Relaxed structures from a DFT study of these cases:
- MoO2Cl2 adsorbed on a full inhibitor layer of pyridine (bound by pyridine → pyridine*; 2.1 per nm²), less one molecule per cell, on amorphous SiO2 with 4.1 OH per nm²
- the reaction O-H* + MoO2Cl2 → O-MoO2Cl* + HCl at a full inhibitor layer of pyridine (bound by pyridine → pyridine*; 2.1 per nm²), less one molecule per cell, on amorphous SiO2 with 4.1 OH per nm²
- the reaction O-H* + MoO2Cl2 → O-MoO2Cl* + HCl at a full inhibitor layer of pyridine (bound by pyridine → pyridine*; 2.1 per nm²) on amorphous SiO2 with 4.1 OH per nm²
- MoO2Cl2 adsorbed on a full inhibitor layer of pyridine (bound by pyridine → pyridine*; 2.1 per nm²) on amorphous SiO2 with 4.1 OH per nm²

They can include metastable forms and reference structures, such as a clean host or a free molecule. Learned potentials proposed many of the starting structures, and made any amorphous part.

A slab (C10Cl2H22MoN2O62Si29), relaxed in r2SCAN+rVV10 with the first 34 atoms held:
128
Lattice="12.0481 0 0 -0.1842 12.0409 0 0 0 27.5" pbc="T T F"
H 6.495 8.504 6
H 1.397 2.37 6.221
H 5.891 4.253 6.189
H 11.44 11.547 6.235
O 0.269 11.591 6.618
O 0.771 2.226 6.933
O 8.161 3.645 7.092
H 10.633 4.226 7.212
Si 6.606 3.958 7.436
Si 6.571 8.685 7.449
Si 0.771 0.764 7.654
O 7.192 10.182 7.743
H 2.94 4.14 7.884
Si 9.444 3.98 8.027
O 5.941 2.668 8.148
O 7.549 7.546 8.092
O 5.076 8.57 8.086
O 2.237 0.405 8.21
O 6.488 5.182 8.481
O 9.145 0.083 8.704
O 11.695 0.874 8.784
O 9.067 5.368 8.81
O 3.884 10.753 8.875
O 9.703 2.679 8.951
Si 7.654 6.183 8.968
Si 7.948 10.878 9
Si 3.326 0.06 9.347
Si 10.2 1.178 9.301
Si 4.285 9.267 9.312
O 8.806 9.659 9.647
O 2.968 8.441 9.835
O 6.863 11.426 10.101
O 5.329 9.28 10.562
O 2.308 11.819 10.685
Si 3.024 4.298 9.33
O 3.026 5.893 9.47
O 4.467 1.167 9.662
Si 5.37 2.511 9.669
O 4.392 3.748 9.995
O 1.814 3.592 10.146
O 7.309 6.405 10.54
Si 2.845 7.025 10.577
O 6.52 2.614 10.821
O 10.355 1.092 10.899
Si 9.199 9.461 11.212
O 1.396 6.787 11.27
O 11.716 3.298 11.507
O 10.688 9.97 11.499
O 4.119 7.044 11.596
O 9.044 3.18 11.739
Si 1.278 3.318 11.651
O 9.003 7.94 11.692
Si 7.112 11.469 11.719
Si 10.456 2.37 11.898
Si 4.953 8.421 11.918
O 7.969 0.847 12.043
Si 7.628 2.419 11.999
Si 7.652 7.086 11.962
Si 1.982 0.279 12.13
O 8.179 10.337 12.088
O 1.913 1.915 12.204
O 0.317 11.767 12.344
O 6.394 7.99 12.487
O 1.676 4.575 12.631
Si 1.166 6.126 12.739
Si 11.402 10.574 12.816
O 5.883 11.295 12.757
H 5.376 4.934 12.886
O 3.966 9.281 12.859
H 4.424 2.623 12.962
O 7.924 6.071 13.188
O 2.739 11.649 13.271
O 10.746 1.855 13.386
O 11.712 6.13 13.355
O 0.204 9.321 13.393
O 7.17 2.778 13.506
C 4.798 4.602 13.739
O 1.957 7.183 13.703
C 4.27 3.32 13.773
O 10.35 11.25 13.855
Si 3.364 10.308 13.963
Si 1.165 8.46 14.373
Si 5.988 11.268 14.419
Si 10.343 0.717 14.471
Si 8.237 6.539 14.732
O 9.725 7.213 14.736
C 4.573 5.445 14.815
H 4.98 6.447 14.849
Si 11.199 6.583 14.85
O 8.818 1.07 14.866
H 3.117 1.925 14.931
Si 7.412 1.892 14.877
C 3.533 2.922 14.868
O 2.283 9.503 14.881
O 7.146 10.281 14.911
O 4.544 10.753 14.941
O 6.282 0.743 14.952
H 7.115 8.502 15.07
O 7.145 7.552 15.317
O 0.166 7.734 15.437
O 11.355 0.797 15.724
O 8.292 5.216 15.682
H 7.802 10.528 15.7
O 11.058 5.318 15.848
N 3.308 3.741 15.907
C 3.822 4.981 15.882
H 11.684 1.668 15.988
H 11.737 4.629 15.979
H 9.2 5.022 15.977
H 9.913 9.186 16.045
H 7.491 3.766 16.055
O 7.235 2.828 16.161
O 0.68 3.23 16.388
H 3.618 5.6 16.745
C 9.874 9.937 16.825
N 8.803 10.735 16.813
Cl 3.421 1.346 17.609
Mo 1.917 3.092 17.58
H 8 0.278 17.691
H 11.735 9.39 17.728
C 8.697 11.688 17.744
C 10.884 10.058 17.765
O 2.276 4.597 18.232
C 10.777 11.052 18.727
C 9.663 11.881 18.718
Cl 0.732 2.15 19.304
H 9.732 0.633 19.445
H 11.554 11.186 19.469

A slab (C10Cl2H22MoN2O62Si29), relaxed in r2SCAN+rVV10 with the first 34 atoms held:
128
Lattice="12.0481 0 0 -0.1842 12.0409 0 0 0 27.5" pbc="T T F"
H 6.495 8.504 6
H 1.397 2.37 6.221
H 5.891 4.253 6.189
H 11.44 11.547 6.235
O 0.269 11.591 6.618
O 0.771 2.226 6.933
O 8.161 3.645 7.092
H 10.633 4.226 7.212
Si 6.606 3.958 7.436
Si 6.571 8.685 7.449
Si 0.771 0.764 7.654
O 7.192 10.182 7.743
H 2.94 4.14 7.884
Si 9.444 3.98 8.027
O 5.941 2.668 8.148
O 7.549 7.546 8.092
O 5.076 8.57 8.086
O 2.237 0.405 8.21
O 6.488 5.182 8.481
O 9.145 0.083 8.704
O 11.695 0.874 8.784
O 9.067 5.368 8.81
O 3.884 10.753 8.875
O 9.703 2.679 8.951
Si 7.654 6.183 8.968
Si 7.948 10.878 9
Si 3.326 0.06 9.347
Si 10.2 1.178 9.301
Si 4.285 9.267 9.312
O 8.806 9.659 9.647
O 2.968 8.441 9.835
O 6.863 11.426 10.101
O 5.329 9.28 10.562
O 2.308 11.819 10.685
Si 3.025 4.3 9.33
O 3.028 5.894 9.471
O 4.467 1.167 9.662
Si 5.37 2.511 9.669
O 4.393 3.749 9.995
O 1.816 3.597 10.148
O 7.307 6.406 10.538
Si 2.846 7.025 10.578
O 6.518 2.614 10.825
O 10.355 1.092 10.899
Si 9.199 9.46 11.212
O 1.397 6.785 11.273
O 11.717 3.302 11.502
O 10.687 9.97 11.499
O 4.119 7.045 11.598
O 9.044 3.181 11.733
Si 1.279 3.319 11.652
O 9.001 7.938 11.692
Si 7.114 11.469 11.718
Si 10.456 2.374 11.893
Si 4.953 8.422 11.918
O 7.97 0.848 12.041
Si 7.63 2.419 12
Si 7.65 7.084 11.962
Si 1.982 0.281 12.129
O 8.18 10.337 12.088
O 1.912 1.916 12.202
O 0.317 11.77 12.339
O 6.395 7.992 12.487
O 1.672 4.574 12.638
Si 1.162 6.126 12.742
H 5.255 4.817 12.833
Si 11.404 10.576 12.813
O 5.885 11.294 12.757
O 3.967 9.281 12.861
H 4.5 2.438 13.055
O 7.919 6.064 13.184
O 2.738 11.649 13.27
O 10.747 1.86 13.381
O 11.706 6.134 13.356
O 0.208 9.323 13.386
O 7.181 2.776 13.51
C 4.715 4.484 13.71
O 1.952 7.182 13.708
C 4.292 3.169 13.824
O 10.358 11.252 13.858
Si 3.363 10.309 13.964
Si 1.162 8.462 14.372
Si 5.99 11.261 14.419
Si 10.352 0.721 14.468
C 4.43 5.362 14.743
H 4.75 6.396 14.716
Si 8.225 6.528 14.731
O 9.71 7.214 14.736
Si 11.188 6.591 14.848
O 8.827 1.064 14.867
Si 7.422 1.886 14.879
C 3.601 2.771 14.949
O 2.283 9.501 14.881
O 7.141 10.267 14.912
O 4.542 10.758 14.94
O 6.292 0.736 14.953
H 3.27 1.749 15.074
H 7.09 8.477 15.074
O 7.122 7.528 15.317
O 0.157 7.742 15.434
O 11.369 0.816 15.716
O 8.293 5.203 15.676
H 7.796 10.51 15.704
C 3.726 4.899 15.841
N 3.317 3.626 15.948
O 11.05 5.331 15.853
H 11.691 1.692 15.969
H 11.738 4.656 16.006
H 9.201 5.016 15.972
H 7.495 3.757 16.061
H 9.933 9.195 16.067
O 7.243 2.818 16.166
O 0.685 3.279 16.457
H 3.488 5.554 16.669
C 9.884 9.96 16.833
N 8.793 10.732 16.818
O 2.528 1.325 17.189
Mo 1.919 2.837 17.576
H 7.96 0.265 17.678
H 11.769 9.481 17.723
C 8.673 11.698 17.733
C 10.901 10.126 17.758
C 10.78 11.136 18.702
C 9.644 11.934 18.692
Cl 3.171 4.288 18.859
H 9.7 0.695 19.407
Cl 0.617 2.331 19.398
H 11.564 11.308 19.429

A slab (C10Cl2H22MoN2O62Si29), relaxed in r2SCAN+rVV10 with the first 34 atoms held:
128
Lattice="12.0481 0 0 -0.1842 12.0409 0 0 0 27.5" pbc="T T F"
H 6.495 8.504 6
H 1.397 2.37 6.221
H 5.891 4.253 6.189
H 11.44 11.547 6.235
O 0.269 11.591 6.618
O 0.771 2.226 6.933
O 8.161 3.645 7.092
H 10.633 4.226 7.212
Si 6.606 3.958 7.436
Si 6.571 8.685 7.449
Si 0.771 0.764 7.654
O 7.192 10.182 7.743
H 2.94 4.14 7.884
Si 9.444 3.98 8.027
O 5.941 2.668 8.148
O 7.549 7.546 8.092
O 5.076 8.57 8.086
O 2.237 0.405 8.21
O 6.488 5.182 8.481
O 9.145 0.083 8.704
O 11.695 0.874 8.784
O 9.067 5.368 8.81
O 3.884 10.753 8.875
O 9.703 2.679 8.951
Si 7.654 6.183 8.968
Si 7.948 10.878 9
Si 3.326 0.06 9.347
Si 10.2 1.178 9.301
Si 4.285 9.267 9.312
O 8.806 9.659 9.647
O 2.968 8.441 9.835
O 6.863 11.426 10.101
O 5.329 9.28 10.562
O 2.308 11.819 10.685
Si 3.024 4.297 9.329
O 3.028 5.892 9.471
O 4.468 1.167 9.663
Si 5.369 2.511 9.668
O 4.39 3.746 9.997
O 1.814 3.592 10.145
O 7.31 6.406 10.54
Si 2.846 7.025 10.577
O 6.52 2.616 10.821
O 10.354 1.091 10.9
Si 9.2 9.462 11.211
O 1.397 6.788 11.27
O 11.717 3.296 11.509
O 10.689 9.971 11.498
O 4.119 7.044 11.597
O 9.044 3.179 11.744
Si 1.28 3.317 11.651
O 9.003 7.941 11.694
Si 7.113 11.468 11.718
Si 10.456 2.368 11.899
Si 4.953 8.421 11.918
O 7.968 0.848 12.043
Si 7.627 2.418 11.999
Si 7.652 7.087 11.962
Si 1.984 0.279 12.13
O 8.181 10.339 12.089
O 1.917 1.916 12.206
O 0.318 11.77 12.346
O 6.394 7.991 12.487
O 1.677 4.575 12.632
Si 1.168 6.126 12.739
Si 11.405 10.574 12.814
O 5.884 11.294 12.757
H 5.363 4.961 12.941
O 3.966 9.28 12.859
H 4.413 2.648 12.978
O 7.925 6.072 13.188
O 2.739 11.649 13.272
O 10.747 1.853 13.387
O 11.713 6.13 13.355
O 0.208 9.321 13.39
O 7.166 2.774 13.507
O 1.957 7.18 13.705
C 4.263 3.33 13.804
C 4.792 4.612 13.791
O 10.353 11.246 13.857
Si 3.364 10.308 13.963
Si 1.168 8.459 14.372
Si 5.988 11.264 14.42
Si 10.343 0.712 14.471
Si 8.236 6.541 14.732
O 9.725 7.213 14.739
Si 11.2 6.584 14.849
O 8.818 1.063 14.865
H 3.12 1.911 14.944
Si 7.413 1.888 14.876
C 3.533 2.91 14.896
C 4.572 5.435 14.885
H 4.982 6.435 14.936
O 2.284 9.502 14.881
O 7.144 10.276 14.912
O 4.543 10.753 14.941
O 6.283 0.739 14.957
H 7.112 8.504 15.067
O 7.144 7.554 15.317
O 0.166 7.736 15.435
O 11.349 0.792 15.729
O 8.29 5.219 15.684
H 7.807 10.519 15.703
O 11.06 5.32 15.849
C 3.827 4.95 15.946
H 11.676 1.663 15.996
N 3.313 3.711 15.95
H 11.739 4.633 15.979
H 9.197 5.022 15.976
H 9.925 9.187 16.032
H 7.495 3.764 16.051
O 7.245 2.825 16.162
O 0.676 3.22 16.404
H 3.626 5.552 16.823
C 9.872 9.926 16.822
N 8.796 10.718 16.809
Cl 3.376 1.281 17.617
Mo 1.899 3.049 17.605
H 7.973 0.247 17.689
H 11.724 9.38 17.743
C 8.673 11.661 17.748
C 10.867 10.041 17.778
O 2.274 4.539 18.285
C 9.623 11.846 18.737
C 10.741 11.021 18.751
Cl 0.684 2.104 19.305
H 9.677 0.587 19.473
H 11.507 11.15 19.506

A slab (C10H22N2O60Si29), relaxed in r2SCAN+rVV10 with the first 34 atoms held:
123
Lattice="12.0481 0 0 -0.1842 12.0409 0 0 0 27.5" pbc="T T F"
H 6.495 8.504 6
H 1.397 2.37 6.221
H 5.891 4.253 6.189
H 11.44 11.547 6.235
O 0.269 11.591 6.618
O 0.771 2.226 6.933
O 8.161 3.645 7.092
H 10.633 4.226 7.212
Si 6.606 3.958 7.436
Si 6.571 8.685 7.449
Si 0.771 0.764 7.654
O 7.192 10.182 7.743
H 2.94 4.14 7.884
Si 9.444 3.98 8.027
O 5.941 2.668 8.148
O 7.549 7.546 8.092
O 5.076 8.57 8.086
O 2.237 0.405 8.21
O 6.488 5.182 8.481
O 9.145 0.083 8.704
O 11.695 0.874 8.784
O 9.067 5.368 8.81
O 3.884 10.753 8.875
O 9.703 2.679 8.951
Si 7.654 6.183 8.968
Si 7.948 10.878 9
Si 3.326 0.06 9.347
Si 10.2 1.178 9.301
Si 4.285 9.267 9.312
O 8.806 9.659 9.647
O 2.968 8.441 9.835
O 6.863 11.426 10.101
O 5.329 9.28 10.562
O 2.308 11.819 10.685
Si 3.02 4.297 9.329
O 3.027 5.892 9.465
O 4.471 1.163 9.662
Si 5.368 2.512 9.67
O 4.385 3.743 9.991
O 1.804 3.598 10.145
O 7.311 6.415 10.536
Si 2.853 7.022 10.574
O 6.529 2.621 10.812
O 10.35 1.1 10.902
Si 9.197 9.459 11.209
O 1.405 6.79 11.27
O 11.722 3.294 11.538
O 10.691 9.972 11.47
O 4.126 7.041 11.592
Si 1.29 3.323 11.658
O 9.002 7.943 11.703
Si 7.114 11.47 11.717
O 9.04 3.173 11.799
Si 10.457 2.366 11.915
Si 4.959 8.412 11.917
O 7.961 0.851 12.039
Si 7.607 2.42 12.011
Si 7.651 7.08 11.964
Si 1.989 0.292 12.124
O 8.19 10.348 12.091
O 1.934 1.924 12.209
O 0.314 11.791 12.324
O 6.403 7.995 12.495
O 1.696 4.579 12.633
Si 1.178 6.126 12.737
Si 11.431 10.566 12.772
O 5.888 11.295 12.765
O 3.972 9.277 12.86
O 7.933 6.045 13.17
O 11.717 6.159 13.337
O 0.258 9.321 13.318
O 2.724 11.64 13.269
O 10.766 1.824 13.397
O 7.115 2.737 13.526
O 1.971 7.179 13.706
O 10.395 11.205 13.858
Si 3.354 10.302 13.952
Si 1.173 8.461 14.34
Si 10.342 0.675 14.447
Si 5.97 11.246 14.421
Si 8.259 6.456 14.721
O 9.713 7.205 14.728
O 8.802 0.969 14.807
Si 11.2 6.591 14.839
H 3.458 1.784 14.9
Si 7.426 1.838 14.871
O 2.274 9.505 14.883
O 7.096 10.209 14.902
O 4.521 10.756 14.944
O 6.286 0.703 15.007
H 7.024 8.315 15.088
H 5.172 3.572 15.225
C 3.177 2.766 15.259
H 1.064 2.323 15.384
C 4.129 3.76 15.441
O 7.131 7.39 15.379
O 0.143 7.786 15.405
C 1.849 3.057 15.528
O 8.419 5.109 15.626
O 11.316 0.896 15.727
H 7.727 10.436 15.671
O 11.143 5.333 15.841
C 3.727 5.003 15.912
H 9.351 4.955 15.884
N 1.456 4.256 15.977
H -0.026 4.797 15.966
H 7.657 3.69 16.056
H 4.439 5.805 16.063
H 9.92 9.136 16.064
O 7.347 2.765 16.174
C 2.382 5.201 16.174
H 11.387 0.192 16.377
H 2.014 6.154 16.54
C 9.889 9.905 16.828
N 8.791 10.666 16.854
H 11.818 9.454 17.643
H 7.982 0.201 17.735
C 10.945 10.09 17.711
C 8.698 11.637 17.766
C 10.845 11.1 18.662
C 9.699 11.886 18.692
H 9.771 0.649 19.407
H 11.651 11.275 19.365

A slab (C10H22N2O60Si29), relaxed in r2SCAN+rVV10 with the first 34 atoms held:
123
Lattice="12.0481 0 0 -0.1842 12.0409 0 0 0 27.5" pbc="T T F"
H 6.495 8.504 6
H 1.397 2.37 6.221
H 5.891 4.253 6.189
H 11.44 11.547 6.235
O 0.269 11.591 6.618
O 0.771 2.226 6.933
O 8.161 3.645 7.092
H 10.633 4.226 7.212
Si 6.606 3.958 7.436
Si 6.571 8.685 7.449
Si 0.771 0.764 7.654
O 7.192 10.182 7.743
H 2.94 4.14 7.884
Si 9.444 3.98 8.027
O 5.941 2.668 8.148
O 7.549 7.546 8.092
O 5.076 8.57 8.086
O 2.237 0.405 8.21
O 6.488 5.182 8.481
O 9.145 0.083 8.704
O 11.695 0.874 8.784
O 9.067 5.368 8.81
O 3.884 10.753 8.875
O 9.703 2.679 8.951
Si 7.654 6.183 8.968
Si 7.948 10.878 9
Si 3.326 0.06 9.347
Si 10.2 1.178 9.301
Si 4.285 9.267 9.312
O 8.806 9.659 9.647
O 2.968 8.441 9.835
O 6.863 11.426 10.101
O 5.329 9.28 10.562
O 2.308 11.819 10.685
Si 3.018 4.295 9.329
O 3.025 5.891 9.465
O 4.471 1.163 9.662
Si 5.367 2.512 9.668
O 4.383 3.741 9.992
O 1.802 3.595 10.143
O 7.311 6.415 10.536
Si 2.852 7.022 10.572
O 6.531 2.619 10.808
O 10.345 1.096 10.902
Si 9.197 9.462 11.211
O 1.403 6.789 11.266
O 11.721 3.286 11.543
O 10.689 9.976 11.48
O 4.125 7.04 11.59
Si 1.289 3.319 11.657
O 9 7.946 11.704
Si 7.11 11.469 11.718
O 9.038 3.17 11.801
Si 10.455 2.36 11.918
Si 4.957 8.413 11.916
Si 7.603 2.422 12.012
Si 7.649 7.083 11.963
Si 1.992 0.289 12.126
O 7.952 0.851 12.053
O 8.19 10.351 12.091
O 1.936 1.922 12.209
O 0.319 11.787 12.329
O 6.401 7.996 12.494
O 1.697 4.579 12.628
Si 1.177 6.125 12.733
Si 11.428 10.57 12.783
O 5.882 11.288 12.761
O 3.967 9.276 12.857
O 7.93 6.05 13.172
O 11.717 6.149 13.335
O 0.243 9.32 13.336
O 2.729 11.639 13.271
O 10.757 1.813 13.4
O 7.1 2.753 13.521
O 1.967 7.181 13.7
O 10.398 11.221 13.866
Si 3.354 10.298 13.955
Si 1.168 8.458 14.347
Si 5.97 11.245 14.417
Si 10.32 0.675 14.463
Si 8.254 6.47 14.722
O 9.717 7.196 14.734
O 8.79 1.012 14.833
H 3.533 1.822 14.778
Si 11.202 6.579 14.839
Si 7.398 1.856 14.87
O 2.275 9.5 14.883
O 7.109 10.227 14.899
O 4.525 10.746 14.944
O 6.27 0.709 14.991
H 5.169 3.692 15.047
H 7.037 8.346 15.086
C 3.22 2.787 15.157
H 1.138 2.242 15.335
C 4.13 3.824 15.316
O 7.133 7.417 15.371
O 0.148 7.765 15.411
C 1.89 3.013 15.473
O 8.392 5.124 15.635
H 7.745 10.45 15.681
O 11.261 0.78 15.784
C 3.687 5.037 15.823
O 11.139 5.309 15.832
H -0.049 4.756 15.943
H 9.323 4.962 15.891
N 1.453 4.185 15.951
H 4.364 5.871 15.959
H 7.605 3.71 16.055
C 2.344 5.168 16.134
H 9.922 9.142 16.102
O 7.305 2.784 16.173
H 10.955 1.34 16.5
H 1.947 6.098 16.528
C 9.855 9.898 16.876
N 8.763 10.665 16.853
H 7.912 0.19 17.705
H 11.728 9.415 17.791
C 10.856 10.056 17.822
C 8.625 11.624 17.772
C 10.714 11.051 18.777
C 9.576 11.85 18.755
H 9.609 0.595 19.483
H 11.479 11.207 19.528

A slab (C10H22N2O60Si29), relaxed in r2SCAN+rVV10 with the first 34 atoms held:
123
Lattice="12.0481 0 0 -0.1842 12.0409 0 0 0 27.5" pbc="T T F"
H 6.495 8.504 6
H 1.397 2.37 6.221
H 5.891 4.253 6.189
H 11.44 11.547 6.235
O 0.269 11.591 6.618
O 0.771 2.226 6.933
O 8.161 3.645 7.092
H 10.633 4.226 7.212
Si 6.606 3.958 7.436
Si 6.571 8.685 7.449
Si 0.771 0.764 7.654
O 7.192 10.182 7.743
H 2.94 4.14 7.884
Si 9.444 3.98 8.027
O 5.941 2.668 8.148
O 7.549 7.546 8.092
O 5.076 8.57 8.086
O 2.237 0.405 8.21
O 6.488 5.182 8.481
O 9.145 0.083 8.704
O 11.695 0.874 8.784
O 9.067 5.368 8.81
O 3.884 10.753 8.875
O 9.703 2.679 8.951
Si 7.654 6.183 8.968
Si 7.948 10.878 9
Si 3.326 0.06 9.347
Si 10.2 1.178 9.301
Si 4.285 9.267 9.312
O 8.806 9.659 9.647
O 2.968 8.441 9.835
O 6.863 11.426 10.101
O 5.329 9.28 10.562
O 2.308 11.819 10.685
Si 3.014 4.294 9.329
O 3.015 5.89 9.463
O 4.471 1.163 9.662
Si 5.366 2.515 9.669
O 4.382 3.745 9.989
O 1.804 3.59 10.149
O 7.313 6.42 10.534
Si 2.847 7.021 10.572
O 6.526 2.625 10.812
O 10.349 1.092 10.901
Si 9.191 9.471 11.217
O 1.4 6.793 11.269
O 11.726 3.27 11.549
O 10.674 9.998 11.5
O 4.127 7.034 11.583
Si 1.291 3.315 11.663
O 8.995 7.956 11.712
Si 7.108 11.492 11.705
O 9.043 3.181 11.774
Si 10.45 2.355 11.922
Si 4.962 8.402 11.91
O 7.969 0.862 12.026
Si 7.613 2.434 12.006
Si 7.652 7.077 11.965
Si 2 0.288 12.133
O 8.169 10.355 12.106
O 1.952 1.922 12.218
O 0.322 11.799 12.354
O 6.404 7.991 12.497
O 1.684 4.581 12.631
Si 1.163 6.127 12.735
O 5.866 11.34 12.735
O 3.978 9.272 12.849
Si 11.428 10.581 12.803
O 7.931 6.034 13.161
O 11.699 6.172 13.326
O 0.265 9.331 13.322
O 2.746 11.634 13.277
O 10.718 1.818 13.407
O 7.134 2.746 13.522
O 1.964 7.173 13.705
O 10.391 11.208 13.897
Si 3.365 10.283 13.951
Si 1.17 8.457 14.343
Si 5.951 11.289 14.385
Si 10.341 0.689 14.508
H 8.003 10.41 14.552
Si 8.257 6.426 14.719
O 9.686 7.219 14.72
O 8.761 0.915 14.798
Si 11.176 6.61 14.83
H 3.408 1.805 14.877
Si 7.422 1.839 14.871
O 2.292 9.486 14.878
O 7.107 10.253 14.876
O 4.557 10.708 14.941
O 6.234 0.739 14.971
H 6.984 8.241 15.138
H 1.004 2.408 15.28
C 3.141 2.78 15.268
H 5.163 3.504 15.39
O 7.094 7.312 15.391
O 0.134 7.784 15.396
C 1.81 3.107 15.485
C 4.117 3.728 15.544
O 8.447 5.074 15.603
O 11.236 0.931 15.801
O 11.121 5.349 15.828
H 9.384 4.936 15.863
N 1.439 4.3 15.961
H -0.04 4.827 15.952
C 3.733 4.968 16.034
H 7.674 3.682 16.056
O 7.334 2.768 16.167
C 2.383 5.208 16.23
H 11.771 0.219 16.286
H 4.464 5.737 16.25
H 2.027 6.163 16.604
H 2.198 0.677 16.857
N 0.56 11.276 17.07
C 1.809 11.722 17.236
H 11.283 9.728 17.359
C 0.254 10.059 17.522
C 2.799 10.975 17.853
H 3.799 11.376 17.949
C 1.18 9.242 18.155
C 2.475 9.709 18.322
H 0.884 8.259 18.497
H 3.226 9.094 18.804

A slab (C10Cl2H22MoN2O62Si29), relaxed in r2SCAN+rVV10 with the first 34 atoms held:
128
Lattice="12.0481 0 0 -0.1842 12.0409 0 0 0 27.5" pbc="T T F"
H 6.495 8.504 6
H 1.397 2.37 6.221
H 5.891 4.253 6.189
H 11.44 11.547 6.235
O 0.269 11.591 6.618
O 0.771 2.226 6.933
O 8.161 3.645 7.092
H 10.633 4.226 7.212
Si 6.606 3.958 7.436
Si 6.571 8.685 7.449
Si 0.771 0.764 7.654
O 7.192 10.182 7.743
H 2.94 4.14 7.884
Si 9.444 3.98 8.027
O 5.941 2.668 8.148
O 7.549 7.546 8.092
O 5.076 8.57 8.086
O 2.237 0.405 8.21
O 6.488 5.182 8.481
O 9.145 0.083 8.704
O 11.695 0.874 8.784
O 9.067 5.368 8.81
O 3.884 10.753 8.875
O 9.703 2.679 8.951
Si 7.654 6.183 8.968
Si 7.948 10.878 9
Si 3.326 0.06 9.347
Si 10.2 1.178 9.301
Si 4.285 9.267 9.312
O 8.806 9.659 9.647
O 2.968 8.441 9.835
O 6.863 11.426 10.101
O 5.329 9.28 10.562
O 2.308 11.819 10.685
Si 3.02 4.287 9.327
O 3.029 5.884 9.453
O 4.476 1.16 9.663
Si 5.371 2.511 9.67
O 4.387 3.74 9.994
O 1.807 3.568 10.132
O 7.313 6.415 10.54
Si 2.849 7.014 10.56
O 6.544 2.622 10.798
O 10.362 1.1 10.901
Si 9.184 9.467 11.22
O 1.403 6.766 11.25
O 10.666 9.984 11.512
O 11.743 3.278 11.572
O 4.123 7.034 11.579
Si 1.312 3.304 11.654
O 8.975 7.957 11.727
Si 7.104 11.508 11.7
O 9.061 3.182 11.787
Si 10.469 2.352 11.937
Si 4.944 8.408 11.911
O 7.982 0.866 12.024
Si 7.625 2.44 12.001
Si 7.627 7.085 11.97
Si 1.995 0.27 12.137
O 8.146 10.347 12.114
O 1.941 1.903 12.216
O 0.335 11.744 12.377
O 6.383 7.996 12.501
O 1.769 4.563 12.603
Si 1.224 6.102 12.727
O 5.856 11.371 12.723
O 3.973 9.284 12.849
Si 11.406 10.554 12.835
O 7.89 6.06 13.195
O 2.764 11.645 13.271
O 10.738 1.807 13.419
O 11.783 6.06 13.358
O 0.188 9.28 13.39
O 7.118 2.767 13.501
O 1.999 7.192 13.663
O 10.342 11.215 13.871
Si 3.355 10.289 13.956
H 7.828 10.21 14.107
Si 1.179 8.431 14.359
Si 5.92 11.335 14.371
Si 10.316 0.681 14.52
H 0.972 2.63 14.72
Si 8.354 6.461 14.701
O 9.811 7.157 14.664
O 8.747 0.983 14.8
H 3.32 1.762 14.763
O 7.143 10.317 14.789
Si 7.399 1.882 14.865
Si 11.275 6.506 14.86
O 2.263 9.512 14.864
O 4.547 10.732 14.937
O 6.216 0.772 14.97
O 7.359 7.599 15.326
C 3.01 2.544 15.445
C 1.711 3.03 15.404
O 0.229 7.672 15.435
O 8.431 5.147 15.65
H 5.577 7.237 15.599
O 11.218 0.882 15.811
H 9.356 4.969 15.938
O 11.129 5.258 15.855
H -0.067 4.671 16.041
H 7.602 3.734 16.056
O 7.273 2.818 16.155
N 1.287 4 16.22
Cl 4.41 7.324 16.167
H 11.635 0.125 16.342
H 4.912 2.711 16.443
C 3.891 3.068 16.382
O 9.25 9.617 16.461
Mo 7.751 8.9 16.705
H 1.833 0.78 16.928
C 2.14 4.513 17.112
C 3.446 4.069 17.235
N 0.425 11.188 17.161
C 1.608 11.799 17.286
H 11.388 9.469 17.472
C 0.312 9.931 17.595
H 1.748 5.307 17.739
Cl 6.31 10.384 17.676
C 2.724 11.184 17.828
H 3.663 11.719 17.889
H 4.105 4.514 17.968
O 8.01 7.862 17.999
C 1.377 9.24 18.158
C 2.606 9.873 18.27
H 1.236 8.218 18.488
H 3.463 9.355 18.686
